Relaxed surfaces of BiInBa2O6 (Fm-3m)

Miller indices refer to the conventional cell with roughly a = 8.5 Å. A slab's termination, or an adsorbate's site, needn't be the most stable one. Unless it was free, the lattice is the bulk crystal's, which may come from another functional.

A (100) slab (6 Ba, 3 Bi, 3 In and 18 O atoms), relaxed in r2SCAN with the first 10 atoms held:
30
Lattice="5.9843 0 0 0 5.9843 0 0 0 26.4045" pbc="T T F"
In 0 0 12.132
O 1.514 1.514 12.132
O 4.47 1.514 12.132
Bi 2.992 2.992 12.132
O 1.514 4.47 12.132
O 4.47 4.47 12.132
Ba 2.992 0 14.247
Ba 0 2.992 14.247
O 2.992 2.992 14.222
O 0 0 14.273
Bi 0 0 7.938
In 2.992 2.992 7.91
O 1.487 1.487 8.006
O 4.497 1.487 8.006
O 1.487 4.497 8.006
O 4.497 4.497 8.006
O 0 0 9.991
Ba 2.992 0 9.967
Ba 0 2.992 9.967
O 2.992 2.992 10.034
Bi 0 0 16.37
O 1.477 1.477 16.378
O 4.507 1.477 16.378
In 2.992 2.992 16.405
O 1.477 4.507 16.378
O 4.507 4.507 16.378
Ba 2.992 0 18.279
Ba 0 2.992 18.279
O 0 0 18.463
O 2.992 2.992 18.518

A (110) slab (8 Ba, 4 Bi, 4 In and 24 O atoms), relaxed in r2SCAN with the first 16 atoms held:
40
Lattice="5.9843 0 0 0 8.4631 0 0 0 27.8048" pbc="T T F"
Bi 0 0 12.406
O 0 2.09 12.406
Ba 2.992 2.116 12.406
In 0 4.232 12.406
Ba 2.992 6.347 12.406
O 0 6.373 12.406
O 1.478 0 13.884
O 4.506 0 13.884
O 1.514 4.232 13.92
O 4.47 4.232 13.92
In 2.992 0 15.398
Ba 0 2.116 15.398
O 2.992 2.141 15.398
Bi 2.992 4.232 15.398
Ba 0 6.347 15.398
O 2.992 6.322 15.398
O 1.183 0 8.287
O 4.825 4.232 8.264
Ba 0.074 2.052 9.332
Ba 0.074 6.411 9.332
In 2.841 0 9.427
O 3.014 2.152 9.45
Bi 3.214 4.232 9.464
O 3.014 6.311 9.45
O 1.378 4.232 10.575
O 4.627 0 10.669
O 1.635 0 11.163
O 4.274 4.232 11.198
O 4.703 0 16.607
O 1.357 4.232 16.642
O 4.35 4.232 17.136
O 1.614 0 17.229
Bi 5.763 0 18.34
O 5.962 2.079 18.354
In 0.151 4.232 18.378
O 5.962 6.384 18.354
Ba 2.919 2.18 18.473
Ba 2.919 6.283 18.473
O 4.152 0 19.541
O 1.809 4.232 19.518

A (210) slab (12 Ba, 6 Bi, 6 In and 36 O atoms), relaxed in r2SCAN with the first 24 atoms held:
60
Lattice="8.4631 0 0 -4.2316 9.4621 0 0 0 27.1545" pbc="T T F"
Ba 2.116 0.946 11.685
Ba 6.347 0.946 11.685
O 0 5.7 11.696
O 4.232 5.654 11.673
O 4.232 2.85 12.608
O -2.09 7.57 12.631
Bi 0 7.57 12.631
O 2.09 7.57 12.631
In 4.232 7.57 12.631
O 0 2.827 12.654
O 0 0.023 13.589
Ba -2.116 4.731 13.577
Ba 2.116 4.731 13.577
O 0 9.439 13.566
Bi 0 1.892 14.523
O 2.09 1.892 14.523
In 4.232 1.892 14.523
O 6.373 1.892 14.523
O 0 6.635 14.501
O 4.232 6.612 14.546
O 0 3.762 15.458
O 4.232 3.808 15.481
Ba -2.116 8.516 15.47
Ba 2.116 8.516 15.47
O 4.085 7.492 8.132
Ba 6.412 3.075 8.151
O 6.212 0.252 8.467
O -2.053 9.152 8.806
O 4.422 4.667 8.932
O -0.293 4.833 8.912
Bi 4.211 9.324 8.852
In 4.199 0.072 8.955
O -0.029 1.814 9.426
Ba 2.083 6.315 9.676
Ba -2.163 6.522 9.827
O 4.243 1.82 9.973
O 0.129 8.319 10.631
In 0.014 3.793 10.694
Bi 4.207 3.756 10.741
O 6.334 3.596 10.81
O 4.172 8.726 10.806
O 2.121 3.81 10.877
O 4.291 0.736 16.348
O -2.121 5.652 16.277
O 2.129 5.866 16.345
Bi 4.256 5.706 16.413
O -0.129 1.143 16.523
In -0.014 5.669 16.46
O 4.22 7.642 17.181
Ba 2.163 2.94 17.328
Ba 6.381 3.147 17.478
O 0.029 7.648 17.729
O 0.293 4.629 18.242
O 4.041 4.795 18.223
In -4.199 9.39 18.199
Bi 4.252 0.138 18.302
O 2.053 0.31 18.349
O 2.252 9.21 18.688
O 4.378 1.97 19.022
Ba 2.052 6.387 19.004

A (311) slab (20 Ba, 10 Bi, 10 In and 60 O atoms), relaxed in r2SCAN with the first 38 atoms held:
100
Lattice="5.9843 0 0 0 19.8478 0 0 0 28.5587" pbc="T T F"
O 0 4.522 12.342
O 2.992 14.446 12.342
Ba 2.992 4.511 12.366
O 1.478 9.489 12.373
O 4.506 9.489 12.373
Ba 0 14.435 12.366
O 1.514 19.413 12.373
O 4.47 19.413 12.373
Bi 2.992 0.902 13.003
Bi 0 10.826 13.003
O 1.514 2.239 13.634
O 4.47 2.239 13.634
Ba 0 7.217 13.641
O 1.478 12.163 13.634
O 4.506 12.163 13.634
Ba 2.992 17.141 13.641
O 2.992 7.206 13.664
O 0 17.13 13.664
In 0 3.609 14.279
In 2.992 13.533 14.279
Ba 0 0 14.917
O 2.992 0.011 14.894
O 1.514 4.978 14.925
O 4.47 4.978 14.925
O 0 9.935 14.894
Ba 2.992 9.924 14.917
O 1.478 14.902 14.925
O 4.506 14.902 14.925
Bi 2.992 6.315 15.555
Bi 0 16.239 15.555
O 0 2.696 16.216
Ba 2.992 2.707 16.193
O 1.514 7.652 16.185
O 4.47 7.652 16.185
Ba 0 12.63 16.193
O 2.992 12.62 16.216
O 1.478 17.576 16.185
O 4.506 17.576 16.185
Bi 0 0.232 7.881
O 0.78 11.022 8.237
O 5.204 11.022 8.237
O 1.546 1.233 8.723
O 4.439 1.233 8.723
O 0 6.53 8.663
O 2.992 16.474 8.695
Ba 2.992 6.505 8.828
Ba 0 16.195 8.789
In 2.992 2.67 9.265
In 0 12.659 9.278
O 0 18.744 9.495
O 1.428 14.067 9.748
O 4.556 14.067 9.748
O 1.572 4.102 9.803
O 4.412 4.102 9.803
O 2.992 8.918 9.825
Ba 0 8.991 9.771
Ba 2.992 18.909 9.963
Bi 0 5.413 10.377
Bi 2.992 15.331 10.407
Ba 2.992 11.433 10.965
O 0 11.704 11.113
O 1.476 16.66 11.116
O 4.508 16.66 11.116
O 2.992 1.797 11.163
Ba 0 1.937 11.154
O 1.498 6.659 11.162
O 4.487 6.659 11.162
In 2.992 8.094 11.727
In 0 18.049 11.751
In 0 9.016 16.808
In 2.992 18.971 16.832
O 1.498 0.558 17.397
O 4.487 0.558 17.397
Ba 0 5.28 17.404
O 2.992 5.42 17.396
O 1.476 10.405 17.443
O 4.508 10.405 17.443
O 0 15.361 17.445
Ba 2.992 15.632 17.594
Bi 0 1.805 18.181
Bi 2.992 11.734 18.152
Ba 2.992 8.156 18.596
O 2.992 18.147 18.734
O 1.572 3.115 18.755
O 4.412 3.115 18.755
O 1.428 12.998 18.811
O 4.556 12.998 18.811
Ba 0 18.074 18.788
O 0 8.321 19.064
In 2.992 4.548 19.293
In 0 14.407 19.281
Ba 2.992 0.712 19.73
O 1.546 5.984 19.835
O 4.439 5.984 19.835
Ba 0 10.87 19.77
O 0 0.688 19.896
O 2.992 10.591 19.864
O 0.78 16.043 20.322
O 5.204 16.043 20.322
Bi 0 6.986 20.678
